Relaxed point defects in Al6MgSiAs8 (P-421m)

Each is one defect in a periodic cell, named by the atoms that it adds and removes. Nearby atoms may have rearranged, and its site needn't be the most stable one. Unless it was free, the lattice is the bulk crystal's, which may come from another functional.

One Mg vacancy (Al48As64Mg7Si8, charge -1, atomic moments summing to 0.5 μB), loosely relaxed in r2SCAN:
127
Lattice="11.4433 0 0 0 11.4433 0 0 0 22.4739" pbc="T T T"
Al 5.727 0.003 0.012
Al 5.717 5.718 0.012
Al 2.857 8.577 0.014
Al 8.586 8.587 0.014
Al 11.423 0.063 0.098
Al 8.646 2.841 0.098
Al 2.797 2.879 0.098
Al 0.02 5.658 0.098
As 4.183 1.311 1.389
As 7.261 4.41 1.388
As 4.162 7.021 1.387
As 9.894 7.042 1.389
As 1.549 10.122 1.389
As 7.281 10.142 1.387
As 10.023 1.44 1.61
As 1.421 4.281 1.61
Mg 5.722 2.86 2.737
Mg 0 8.582 2.736
Mg 5.722 8.582 2.72
Si 2.843 0.018 2.835
Si 8.603 0.02 2.832
Si 2.841 5.701 2.832
Si 8.601 5.702 2.835
As 1.389 1.472 4.001
As 10.055 4.248 4.001
As 7.208 1.358 4.199
As 4.235 4.362 4.199
As 1.502 7.096 4.199
As 7.219 7.085 4.189
As 4.225 10.079 4.189
As 9.942 10.068 4.199
Al 0.012 0.053 5.507
Al 2.807 2.849 5.508
Al 8.637 2.871 5.508
Al 11.433 5.667 5.508
Al 5.726 5.724 5.585
Al 2.864 8.586 5.584
Al 8.58 8.577 5.585
Al 5.718 11.439 5.585
As 4.288 1.461 6.959
As 10.047 1.462 6.978
As 1.398 4.258 6.978
As 7.156 4.259 6.959
As 10.045 7.148 6.959
As 4.323 7.183 6.997
As 1.399 10.016 6.959
As 7.121 9.98 6.998
Al 8.588 0.004 8.344
Al 2.856 5.716 8.344
Al 2.857 0.003 8.352
Al 0.001 2.86 8.42
Al 5.722 2.86 8.386
Al 8.588 5.716 8.352
Al 0.001 8.582 8.387
Al 5.722 8.582 8.437
As 1.443 1.417 9.811
As 7.16 1.418 9.793
As 4.285 4.302 9.792
As 10.002 4.303 9.812
As 1.441 7.142 9.793
As 7.169 7.133 9.81
As 4.275 10.03 9.81
As 10.003 10.021 9.793
Al 5.723 0.003 11.215
Al 2.867 2.861 11.212
Al 8.577 2.86 11.212
Al 0.001 5.726 11.215
Al 5.721 5.718 11.215
Al 2.857 8.581 11.213
Al 8.587 8.583 11.213
Al 0 11.438 11.215
As 4.306 1.444 12.638
As 10.023 1.441 12.633
As 1.42 4.279 12.634
As 7.138 4.277 12.637
As 4.302 7.163 12.634
As 10.026 7.166 12.637
As 1.418 9.998 12.638
As 7.142 10 12.634
Al 2.861 0 14.018
Al 8.583 0 14.02
Al 2.86 5.721 14.019
Al 8.583 5.721 14.018
Al 0 2.86 14.089
Al 5.722 2.861 14.089
Al 0 8.582 14.089
Al 5.722 8.582 14.086
As 1.463 1.398 15.475
As 7.181 1.401 15.47
As 4.262 4.319 15.47
As 9.981 4.323 15.475
As 1.459 7.123 15.471
As 7.183 7.122 15.47
As 4.261 10.042 15.47
As 9.985 10.041 15.471
Al 5.72 0.003 16.889
Al 2.866 2.859 16.896
Al 8.577 2.862 16.895
Al 5.723 5.718 16.889
Al 11.442 5.727 16.895
Al 2.857 8.584 16.89
Al 8.586 8.581 16.89
Al 0.001 11.438 16.895
As 4.363 1.493 18.309
As 10.078 1.496 18.29
As 1.365 4.225 18.29
As 7.08 4.228 18.309
As 4.355 7.215 18.287
As 10.075 7.224 18.309
As 1.368 9.94 18.309
As 7.088 9.949 18.287
Si 0 2.861 19.679
Si 5.721 2.86 19.706
Si 0 8.582 19.706
Si 5.722 8.582 19.662
Mg 2.856 0.005 19.774
Mg 8.583 0 19.756
Mg 2.861 5.721 19.756
Mg 8.588 5.716 19.774
As 1.316 1.544 21.118
As 7.073 1.547 21.137
As 4.37 4.174 21.137
As 10.127 4.176 21.118
As 1.314 7.232 21.138
As 7.037 7.268 21.104
As 4.406 9.896 21.104
As 10.129 9.933 21.138

One Al vacancy (Al47As64Mg8Si8, charge -3), relaxed in r2SCAN:
127
Lattice="11.4433 0 0 0 11.4433 0 0 0 22.4739" pbc="T T T"
Al 0 5.72 0.002
Al 5.721 5.72 0.006
Al 5.722 11.441 -0.001
Al 8.659 2.79 0.072
Al 2.784 8.649 0.073
As 9.984 1.121 1.223
As 1.459 10.319 1.223
As 4.19 1.335 1.384
As 1.54 4.371 1.384
As 7.277 4.397 1.373
As 4.166 7.042 1.374
As 9.903 7.068 1.385
As 7.254 10.105 1.384
Mg 11.385 2.731 2.597
Mg 0.057 8.709 2.597
Si 8.588 0.081 2.745
Mg 5.729 2.864 2.724
Mg 5.714 8.576 2.724
Si 2.855 11.359 2.745
Si 2.837 5.726 2.801
Si 8.605 5.713 2.801
As 1.512 1.344 4.149
As 9.93 10.096 4.149
As 7.195 1.361 4.219
As 9.979 4.316 4.157
As 4.214 4.364 4.189
As 1.464 7.124 4.156
As 7.229 7.076 4.189
As 4.247 10.079 4.219
Al 0 5.72 5.545
Al -0.001 11.442 5.536
Al 2.845 2.841 5.553
Al 8.583 2.856 5.563
Al 5.722 5.72 5.577
Al 2.859 8.584 5.564
Al 8.598 8.599 5.553
Al 5.721 11.441 5.605
As 4.303 1.461 7.012
As 10.046 1.453 6.994
As 1.404 4.265 6.988
As 7.129 4.262 7.003
As 4.314 7.177 7.003
As 10.039 7.174 6.988
As 1.396 9.987 6.994
As 7.14 9.979 7.013
Al 8.594 -0.001 8.369
Al -0.001 2.863 8.427
Al 5.72 2.858 8.436
Al 2.858 5.716 8.365
Al 8.584 5.724 8.365
Al 0.001 8.577 8.427
Al 5.723 8.582 8.436
Al 2.849 11.441 8.369
As 1.438 1.42 9.825
As 7.167 1.414 9.823
As 4.278 4.303 9.826
As 9.999 4.304 9.823
As 1.443 7.136 9.823
As 7.165 7.138 9.826
As 4.276 10.026 9.823
As 10.005 10.019 9.825
Al 2.861 2.858 11.238
Al 8.584 2.858 11.235
Al 0 5.72 11.237
Al 5.722 5.72 11.237
Al 2.859 8.582 11.235
Al 8.582 8.582 11.238
Al 0 11.442 11.236
Al 5.721 11.442 11.236
As 10.021 1.436 12.649
As 7.138 4.275 12.648
As 4.305 7.166 12.648
As 1.422 10.004 12.649
As 4.307 1.444 12.652
As 1.415 4.273 12.651
As 10.028 7.167 12.651
As 7.135 9.997 12.652
Al 2.865 0.001 14.043
Al 2.86 5.722 14.033
Al 8.583 5.719 14.033
Al 8.578 11.439 14.044
Al 0.002 2.846 14.107
Al 5.728 2.858 14.112
Al 5.716 8.583 14.112
Al 11.441 8.595 14.106
As 1.459 1.393 15.484
As 7.181 1.399 15.488
As 4.262 4.317 15.472
As 9.977 4.301 15.458
As 1.466 7.141 15.458
As 7.18 7.123 15.472
As 4.262 10.041 15.487
As 9.984 10.048 15.484
Al 0 -0.001 16.938
Al 8.607 2.839 16.922
Al 2.862 2.86 16.91
Al 0 5.72 16.856
Al 5.721 5.72 16.899
Al 2.837 8.602 16.922
Al 8.581 8.581 16.91
Al 5.721 11.442 16.927
As 1.37 4.261 18.248
As 10.073 7.18 18.248
As 4.32 1.462 18.321
As 10.104 1.51 18.334
As 7.082 4.211 18.284
As 4.361 7.23 18.283
As 1.338 9.93 18.334
As 7.124 9.978 18.321
Si 5.724 2.833 19.674
Si 0.094 2.867 19.72
Si 5.719 8.608 19.674
Si 11.348 8.573 19.72
Mg 2.869 5.716 19.755
Mg 8.575 5.724 19.755
Mg 2.725 0.063 19.882
Mg 8.719 11.377 19.882
As 7.073 1.534 21.094
As 4.413 4.167 21.099
As 10.114 4.186 21.091
As 1.329 7.254 21.091
As 7.029 7.273 21.099
As 4.369 9.906 21.095
As 1.131 1.493 21.252
As 10.312 9.946 21.252
Al 2.805 2.801 22.401
Al 8.638 8.638 22.401

One Al vacancy (Al47As64Mg8Si8, charge -2, atomic moments summing to 0.5 μB), relaxed in r2SCAN:
127
Lattice="11.4433 0 0 0 11.4433 0 0 0 22.4739" pbc="T T T"
Al 2.818 2.812 0
Al 0 5.72 0
Al 5.721 5.72 0.011
Al 8.625 8.629 -0.001
Al 5.722 11.441 0.002
Al 8.64 2.791 0.086
Al 2.802 8.649 0.086
As 9.974 1.092 1.193
As 1.469 10.349 1.193
As 4.189 1.315 1.403
As 1.521 4.377 1.401
As 7.274 4.401 1.379
As 4.169 7.039 1.379
As 9.922 7.064 1.4
As 7.255 10.125 1.403
Mg 11.368 2.718 2.6
Mg 0.074 8.723 2.599
Mg 5.731 2.866 2.734
Mg 5.712 8.575 2.734
Si 8.598 0.086 2.772
Si 2.842 5.726 2.811
Si 8.602 5.714 2.81
Si 2.845 11.354 2.772
As 1.503 1.345 4.151
As 7.198 1.365 4.222
As 9.976 4.315 4.154
As 4.212 4.361 4.191
As 1.467 7.126 4.153
As 7.231 7.079 4.191
As 4.245 10.075 4.222
As 9.94 10.095 4.151
Al 0 5.72 5.547
Al 0 11.442 5.549
Al 2.841 2.842 5.561
Al 8.585 2.859 5.574
Al 5.721 5.72 5.581
Al 2.858 8.58 5.574
Al 8.602 8.598 5.56
Al 5.721 11.441 5.609
As 4.303 1.462 7.011
As 10.046 1.454 6.997
As 1.403 4.268 6.989
As 7.128 4.264 7.003
As 4.315 7.176 7.004
As 10.04 7.173 6.989
As 1.397 9.987 6.997
As 7.14 9.978 7.011
Al 8.592 0 8.371
Al -0.001 2.864 8.43
Al 5.72 2.858 8.439
Al 2.858 5.716 8.369
Al 8.584 5.723 8.369
Al 0.001 8.577 8.43
Al 5.723 8.582 8.438
Al 2.851 11.441 8.371
As 1.439 1.42 9.826
As 7.166 1.414 9.824
As 4.277 4.302 9.827
As 10 4.304 9.825
As 1.442 7.136 9.825
As 7.166 7.138 9.827
As 4.277 10.026 9.824
As 10.003 10.02 9.826
Al 2.86 2.858 11.238
Al 8.582 2.859 11.234
Al 0 5.72 11.238
Al 5.721 5.72 11.237
Al 2.861 8.581 11.234
Al 8.583 8.582 11.238
Al -0.001 11.441 11.236
Al 5.721 11.442 11.236
As 10.022 1.44 12.649
As 1.421 10 12.649
As 4.306 1.442 12.652
As 1.414 4.273 12.652
As 7.138 4.275 12.65
As 4.305 7.166 12.651
As 10.029 7.167 12.652
As 7.137 9.998 12.652
Al 2.86 5.72 14.03
Al 8.582 5.721 14.03
Al 2.863 11.442 14.037
Al 8.58 11.442 14.037
Al 5.723 2.858 14.108
Al 11.441 2.853 14.105
Al 0.002 8.588 14.104
Al 5.72 8.582 14.108
As 1.457 1.395 15.476
As 7.181 1.401 15.482
As 4.26 4.317 15.475
As 9.977 4.313 15.467
As 1.466 7.128 15.467
As 7.183 7.123 15.476
As 4.262 10.039 15.482
As 9.986 10.046 15.476
Al 2.855 2.858 16.901
Al 8.593 2.852 16.907
Al 0 5.72 16.877
Al 5.721 5.72 16.894
Al 2.85 8.589 16.908
Al 8.588 8.582 16.901
Al 0 11.442 16.915
Al 5.721 11.441 16.91
As 4.332 1.476 18.304
As 10.092 1.507 18.305
As 1.372 4.245 18.274
As 7.078 4.216 18.289
As 4.365 7.225 18.289
As 10.071 7.194 18.273
As 1.351 9.933 18.305
As 7.111 9.964 18.304
Si 5.711 2.845 19.674
Si 0.051 2.854 19.699
Si 5.732 8.595 19.674
Si 11.391 8.587 19.698
Mg 2.8 0.003 19.818
Mg 2.856 5.733 19.759
Mg 8.586 5.708 19.759
Mg 8.644 11.436 19.819
As 7.05 1.554 21.105
As 4.388 4.173 21.102
As 10.116 4.165 21.107
As 1.327 7.276 21.106
As 7.054 7.268 21.102
As 4.393 9.885 21.106
As 1.236 1.479 21.167
As 10.209 9.961 21.168

One Si vacancy (Al48As64Mg8Si7, charge -4), relaxed in r2SCAN:
127
Lattice="11.4433 0 0 0 11.4433 0 0 0 22.4739" pbc="T T T"
As 9.889 1.305 1.336
As 1.555 4.414 1.336
As 4.223 1.315 1.424
As 7.22 4.404 1.424
As 4.187 7.047 1.369
As 9.899 7.082 1.424
As 1.545 10.08 1.424
As 7.256 10.115 1.369
Mg 0 2.86 2.628
Mg 5.722 8.581 2.716
Si 8.594 0.01 2.779
Mg 5.722 2.859 2.763
Si 2.849 5.709 2.779
Si 8.568 5.735 2.802
Mg 0 8.581 2.762
Si 2.875 11.428 2.802
As 7.228 1.349 4.208
As 1.489 1.371 4.169
As 9.954 4.349 4.168
As 4.216 4.37 4.209
As 1.51 7.075 4.208
As 7.211 7.091 4.213
As 4.232 10.072 4.213
As 9.933 10.087 4.208
Al 0.002 0.009 5.573
Al 5.725 -0.001 5.595
Al 2.85 2.858 5.573
Al 8.594 2.861 5.573
Al 5.719 5.72 5.596
Al 11.442 5.71 5.573
Al 2.861 8.578 5.593
Al 8.583 8.585 5.594
As 4.312 1.461 7.006
As 10.043 1.459 7.006
As 1.401 4.261 7.006
As 7.132 4.258 7.006
As 4.316 7.176 7.019
As 10.044 7.172 7.005
As 1.4 9.991 7.005
As 7.127 9.986 7.019
Al 2.856 0.004 8.381
Al 8.586 0.003 8.385
Al 0 2.86 8.444
Al 5.722 2.86 8.448
Al 2.857 5.717 8.385
Al 8.588 5.716 8.381
Al 0 8.582 8.447
Al 5.721 8.582 8.452
As 1.438 1.422 9.824
As 7.166 1.418 9.828
As 4.277 4.302 9.828
As 10.005 4.298 9.824
As 1.442 7.138 9.827
As 7.168 7.136 9.821
As 4.276 10.028 9.821
As 10.001 10.025 9.828
Al 0.005 5.71 11.25
Al 5.725 5.721 11.246
Al 2.862 8.585 11.246
Al 8.582 8.578 11.247
Al 5.718 11.442 11.247
Al 11.438 0.009 11.25
Al 2.85 2.865 11.251
Al 8.594 2.855 11.251
As 4.29 1.438 12.631
As 7.153 4.282 12.631
As 4.311 7.17 12.645
As 10.021 7.15 12.631
As 1.423 10.013 12.631
As 7.133 9.992 12.645
As 10.028 1.444 12.663
As 1.416 4.276 12.663
Al 2.839 0.02 14.056
Al 5.722 2.86 14.075
Al 2.87 5.73 14.052
Al 8.604 5.699 14.056
Al 0 8.582 14.075
Al 5.722 8.581 14.129
Al 8.573 11.432 14.052
Al 0 2.86 14.159
As 7.143 1.402 15.434
As 4.3 4.317 15.435
As 1.457 7.16 15.435
As 9.986 10.002 15.436
As 1.461 1.4 15.498
As 9.982 4.319 15.497
As 7.189 7.115 15.479
As 4.254 10.048 15.479
Al 5.708 0.023 16.91
Al 11.314 0.056 16.92
Al 8.638 2.73 16.92
Al 2.805 2.989 16.921
Al 0.128 5.664 16.92
Al 5.735 5.696 16.91
Al 2.836 8.594 16.911
Al 8.607 8.568 16.912
As 4.313 1.514 18.277
As 10.163 1.579 18.305
As 1.28 4.14 18.305
As 7.131 4.205 18.278
As 4.347 7.206 18.294
As 10.099 7.172 18.277
As 1.344 9.991 18.277
As 7.096 9.956 18.295
Mg 8.668 0.084 19.642
Si 5.722 2.86 19.644
Mg 2.775 5.635 19.642
Si 0 8.581 19.644
Si 5.721 8.581 19.646
Mg 2.729 0.131 19.842
Mg 8.716 5.588 19.842
As 1.153 1.707 21.047
As 10.291 4.011 21.046
As 7.075 1.569 21.096
As 4.369 4.151 21.096
As 1.291 7.228 21.096
As 7.068 7.235 21.053
As 4.376 9.927 21.053
As 10.153 9.934 21.096
Al 5.728 0.017 22.434
Al 0.138 0.061 22.42
Al 2.799 2.722 22.42
Al 8.644 2.997 22.421
Al 5.716 5.702 22.434
Al 11.305 5.657 22.42
Al 2.843 8.575 22.433
Al 8.601 8.587 22.433

One Si vacancy (Al48As64Mg8Si7, charge -3, atomic moments summing to 0.5 μB), loosely relaxed in r2SCAN:
127
Lattice="11.4433 0 0 0 11.4433 0 0 0 22.4739" pbc="T T T"
As 4.2 1.316 1.393
As 9.875 1.291 1.409
As 1.569 4.427 1.409
As 7.243 4.403 1.393
As 4.195 7.055 1.371
As 9.899 7.059 1.393
As 1.545 10.104 1.393
As 7.248 10.107 1.371
Mg 0 2.86 2.677
Mg 5.721 2.859 2.735
Mg 0 8.581 2.734
Mg 5.722 8.581 2.729
Si 2.878 5.737 2.82
Si 8.571 5.731 2.807
Si 2.872 11.432 2.807
Si 8.566 11.425 2.82
As 1.494 1.365 4.181
As 7.208 1.355 4.21
As 4.235 4.364 4.21
As 9.949 4.354 4.181
As 1.504 7.095 4.209
As 7.214 7.088 4.21
As 4.23 10.074 4.21
As 9.939 10.068 4.209
Al 0 0.002 5.582
Al 5.716 0 5.606
Al 2.858 2.859 5.581
Al 8.586 2.859 5.581
Al 0 5.717 5.582
Al 5.727 5.719 5.605
Al 2.86 8.587 5.604
Al 8.584 8.575 5.604
As 4.312 1.464 7.013
As 10.042 1.458 7.001
As 1.402 4.261 7.001
As 7.132 4.256 7.013
As 4.319 7.179 7.013
As 10.047 7.172 7.012
As 1.397 9.99 7.013
As 7.124 9.983 7.013
Al 2.855 0.004 8.387
Al 8.585 0.001 8.381
Al 0 2.86 8.443
Al 2.859 5.719 8.381
Al 8.588 5.715 8.387
Al 5.722 2.86 8.456
Al 0 8.581 8.456
Al 5.721 8.581 8.453
As 1.437 1.424 9.822
As 7.168 1.414 9.827
As 4.275 4.305 9.826
As 10.007 4.296 9.822
As 1.446 7.135 9.826
As 7.166 7.137 9.818
As 4.277 10.026 9.818
As 9.997 10.028 9.826
Al 11.437 0.01 11.246
Al 2.849 2.867 11.247
Al 8.594 2.853 11.246
Al 0.006 5.71 11.246
Al 5.727 5.722 11.242
Al 2.862 8.586 11.242
Al 8.581 8.576 11.241
Al 5.717 11.441 11.242
As 4.292 1.441 12.627
As 7.152 4.279 12.627
As 4.314 7.174 12.637
As 10.024 7.152 12.627
As 1.419 10.011 12.627
As 7.13 9.989 12.637
As 10.022 1.437 12.662
As 1.421 4.282 12.662
Al 2.841 0.018 14.042
Al 2.878 5.737 14.045
Al 8.602 5.701 14.041
Al 8.566 11.426 14.045
Al 0 2.86 14.14
Al 5.721 2.86 14.068
Al 0 8.581 14.069
Al 5.722 8.582 14.12
As 7.141 1.401 15.434
As 4.302 4.319 15.434
As 1.459 7.161 15.434
As 9.984 10.001 15.434
As 1.461 1.399 15.485
As 9.983 4.321 15.485
As 7.189 7.114 15.47
As 4.254 10.048 15.47
Al 5.703 0.018 16.9
Al 11.321 0.052 16.902
Al 8.636 2.737 16.901
Al 2.807 2.982 16.901
Al 0.122 5.667 16.902
Al 5.74 5.701 16.9
Al 2.841 8.599 16.902
Al 8.602 8.563 16.902
As 4.315 1.523 18.28
As 10.161 1.578 18.283
As 1.282 4.142 18.283
As 7.128 4.196 18.28
As 4.347 7.207 18.284
As 10.106 7.175 18.281
As 1.337 9.988 18.281
As 7.096 9.956 18.284
Mg 8.667 0.083 19.619
Mg 2.777 5.636 19.619
Si 5.722 8.581 19.629
Si 5.722 2.859 19.652
Si 0 8.581 19.652
Mg 2.681 0.179 19.798
Mg 8.762 5.54 19.798
As 7.083 7.22 21.029
As 4.36 9.943 21.029
As 7.074 1.547 21.089
As 1.084 1.775 21.135
As 10.359 3.944 21.135
As 4.37 4.172 21.089
As 1.312 7.23 21.09
As 10.131 9.933 21.09
Al 5.723 0.003 22.431
Al 5.72 5.716 22.431
Al 2.857 8.58 22.43
Al 8.587 8.582 22.43
Al 0.048 0.056 22.466
Al 2.803 2.812 22.466
Al 8.641 2.907 22.466
Al 11.396 5.663 22.466

One interstitial As atom (Al48As65Mg8Si8, charge +1), loosely relaxed in r2SCAN:
129
Lattice="11.4433 0 0 0 11.4433 0 0 0 22.4739" pbc="T T T"
Al 0.001 5.679 0.041
Al 0.259 0.208 0.168
As 9.409 0.81 0.88
As 4.166 6.938 1.342
As 4.24 1.289 1.353
As 1.652 4.344 1.387
As 7.339 4.379 1.436
As 9.918 7.034 1.407
As 7.116 9.941 1.395
As 1.644 10.078 1.411
As 0.493 2.23 2.081
Mg 9.464 2.719 2.647
Mg 5.719 2.841 2.726
Mg 0.039 8.575 2.716
Mg 5.591 8.471 2.774
Si 8.46 11.278 2.802
Si 2.986 11.383 2.82
Si 2.905 5.69 2.883
Si 8.58 5.807 2.905
As 1.578 1.356 4.125
As 7.285 1.397 4.188
As 4.293 4.359 4.224
As 1.544 7.103 4.199
As 7.181 7.138 4.242
As 9.957 10.063 4.163
As 9.918 4.49 4.334
As 4.302 10.085 4.259
Al 5.766 0.033 5.641
Al 11.407 0.037 5.552
Al 2.883 2.921 5.598
Al 2.883 8.611 5.622
Al 8.598 8.602 5.618
Al 8.586 2.937 5.711
Al 0.082 5.777 5.651
Al 5.735 5.751 5.653
As 4.313 1.477 6.997
As 10.063 1.482 7.017
As 1.43 4.276 7.029
As 4.324 7.207 7.035
As 10.06 7.201 7.017
As 1.391 10.033 6.97
As 7.157 10.011 7.028
As 7.095 4.289 7.072
Al 2.863 0.011 8.379
Al 8.605 0.02 8.408
Al 2.881 5.74 8.413
Al 8.605 5.74 8.405
Al 0.027 2.87 8.474
Al 5.698 2.87 8.487
Al 0.006 8.621 8.45
Al 5.743 8.603 8.469
As 1.467 1.423 9.834
As 7.168 1.427 9.828
As 10.019 4.313 9.829
As 1.45 7.166 9.818
As 7.185 7.154 9.834
As 4.286 10.043 9.818
As 10.018 10.047 9.839
As 4.279 4.318 9.855
Al 0.025 0.008 11.248
Al 5.734 0.002 11.241
Al 8.594 2.868 11.235
Al 0.018 5.735 11.237
Al 5.746 5.729 11.245
Al 2.878 8.593 11.234
Al 8.605 8.591 11.245
Al 2.873 2.864 11.258
As 10.036 1.446 12.634
As 1.426 4.283 12.645
As 7.161 4.283 12.647
As 4.323 7.175 12.635
As 10.046 7.17 12.647
As 1.441 10.003 12.647
As 7.153 10 12.642
As 4.321 1.441 12.651
Al 2.885 5.723 14.003
Al 8.606 5.723 14.02
Al 2.886 11.437 14.027
Al 8.607 11.436 14.01
Al 0.009 2.856 14.081
Al 5.746 2.857 14.086
Al 0.025 8.584 14.089
Al 5.741 8.58 14.087
As 7.214 1.395 15.449
As 4.283 4.321 15.444
As 1.487 7.118 15.448
As 1.463 1.388 15.451
As 10.008 4.318 15.458
As 7.203 7.124 15.458
As 4.29 10.034 15.468
As 10.003 10.035 15.459
Al 2.867 2.857 16.825
Al 8.619 2.843 16.855
Al 0.025 5.726 16.853
Al 5.748 5.713 16.851
Al 2.889 8.564 16.863
Al 8.608 8.574 16.869
Al 0.028 11.417 16.874
Al 5.77 11.429 16.857
As 4.356 1.478 18.204
As 1.399 4.232 18.245
As 7.117 4.21 18.242
As 10.106 1.477 18.273
As 4.391 7.2 18.265
As 10.099 7.2 18.267
As 1.38 9.894 18.273
As 7.14 9.95 18.291
Si 5.716 2.838 19.548
Si 0.053 2.848 19.598
Si 5.769 8.555 19.622
Mg 2.903 5.699 19.719
Mg 8.619 5.69 19.704
Si 0.009 8.547 19.667
Mg 2.908 11.391 19.661
Mg 8.693 11.382 19.786
As 7.006 1.503 20.982
As 1.437 1.563 20.991
As 4.492 4.178 21.049
As 10.178 4.148 21.08
As 1.337 7.19 21.101
As 7.112 7.255 21.074
As 4.418 9.851 21.052
As 10.302 9.941 21.187
Al 8.506 2.871 22.289
Al 2.968 2.841 22.402
Al 5.799 5.702 22.438
Al 2.887 8.531 22.436
Al 8.649 8.609 22.45
Al 5.742 11.388 22.43

One interstitial As atom (Al48As65Mg8Si8, charge +3), relaxed in r2SCAN:
129
Lattice="11.4433 0 0 0 11.4433 0 0 0 22.4739" pbc="T T T"
Mg 5.314 3.361 1.323
As 7.437 4.56 1.287
As 4.196 7.034 1.348
As 4.024 1.105 1.365
As 9.903 1.309 1.36
As 1.482 4.379 1.388
As 9.95 7.072 1.406
As 1.499 10.061 1.386
As 7.26 10.053 1.388
Si 2.847 5.71 2.735
Si 8.592 11.4 2.747
Mg 11.407 2.824 2.765
Mg 5.705 8.546 2.764
Mg 0.004 8.559 2.822
Si 8.643 5.782 2.873
Si 2.726 11.297 2.947
As 4.91 1.938 3.665
As 1.447 1.343 4.239
As 7.247 1.304 4.242
As 4.22 4.333 4.199
As 9.962 4.362 4.207
As 1.554 7.012 4.223
As 7.234 7.098 4.215
As 4.221 10.017 4.241
As 9.905 10.102 4.227
Al 8.597 2.94 5.648
Al 0.015 5.692 5.639
Al 5.826 5.709 5.64
Al 8.587 8.574 5.646
Al 2.815 2.799 5.691
Al 2.868 8.524 5.661
Al 5.695 11.357 5.717
Al 11.406 11.425 5.662
As 9.998 1.452 7.022
As 4.336 7.11 7.018
As 10.062 7.17 7.017
As 1.392 9.95 7.017
As 4.324 1.438 7.072
As 1.396 4.247 7.052
As 7.127 4.245 7.069
As 7.14 9.941 7.069
Al 2.867 5.691 8.437
Al 8.609 5.723 8.425
Al 2.839 11.399 8.428
Al 8.576 11.43 8.442
Al 5.723 2.843 8.527
Al 11.424 2.841 8.491
Al 5.723 8.532 8.497
Al 0.003 8.563 8.494
As 1.434 1.394 9.837
As 1.453 7.123 9.847
As 4.277 9.993 9.837
As 10.005 10.012 9.848
As 7.168 1.401 9.868
As 4.28 4.287 9.868
As 10.004 4.295 9.852
As 7.181 7.118 9.854
Al 2.853 2.835 11.261
Al 8.59 2.853 11.27
Al 0.009 5.709 11.263
Al 5.735 5.708 11.269
Al 2.863 8.564 11.266
Al 8.591 8.569 11.266
Al 0.003 11.425 11.264
Al 5.718 11.416 11.26
As 4.305 1.423 12.657
As 10.037 1.434 12.659
As 1.421 4.261 12.658
As 7.153 4.272 12.666
As 4.317 7.155 12.658
As 10.035 7.152 12.662
As 1.423 9.987 12.66
As 7.141 9.983 12.658
Al 2.87 5.707 14.015
Al 8.595 5.714 14.038
Al 2.863 11.428 14.03
Al 8.587 11.434 14.016
Al 0.005 2.85 14.103
Al 5.727 2.852 14.085
Al 0.008 8.571 14.098
Al 5.728 8.571 14.103
As 1.467 1.392 15.474
As 7.191 1.401 15.454
As 4.273 4.314 15.461
As 9.996 4.313 15.484
As 1.475 7.107 15.458
As 7.189 7.115 15.48
As 4.267 10.032 15.475
As 9.988 10.038 15.459
Al 5.732 0.009 16.841
Al 2.875 2.857 16.85
Al 8.584 2.851 16.862
Al 0.026 5.716 16.864
Al 5.728 5.71 16.864
Al 2.868 8.559 16.858
Al 8.593 8.585 16.859
Al 0.001 11.433 16.857
As 4.363 1.492 18.273
As 10.084 1.492 18.276
As 1.415 4.227 18.282
As 7.083 4.21 18.29
As 4.369 7.204 18.29
As 10.093 7.212 18.254
As 1.367 9.927 18.251
As 7.102 9.985 18.253
Si 5.731 2.833 19.633
Si 0.025 2.861 19.597
Si 0.007 8.574 19.608
Si 5.739 8.618 19.584
Mg 8.588 0.01 19.733
Mg 8.62 5.698 19.684
Mg 2.877 11.405 19.666
Mg 2.886 5.72 19.762
As 1.313 1.474 21.04
As 7.118 7.334 20.988
As 7.039 1.56 21.142
As 10.17 4.173 21.057
As 1.318 7.262 21.072
As 4.396 9.891 21.076
As 10.141 9.899 21.06
As 4.469 4.159 21.195
Al 2.71 2.886 22.394
Al 8.648 2.88 22.435
Al 11.43 5.746 22.44
Al 5.842 5.891 22.393
Al 2.849 8.566 22.442
Al 8.639 8.579 22.447
Al 5.797 11.35 22.427
Al 11.432 11.411 22.457
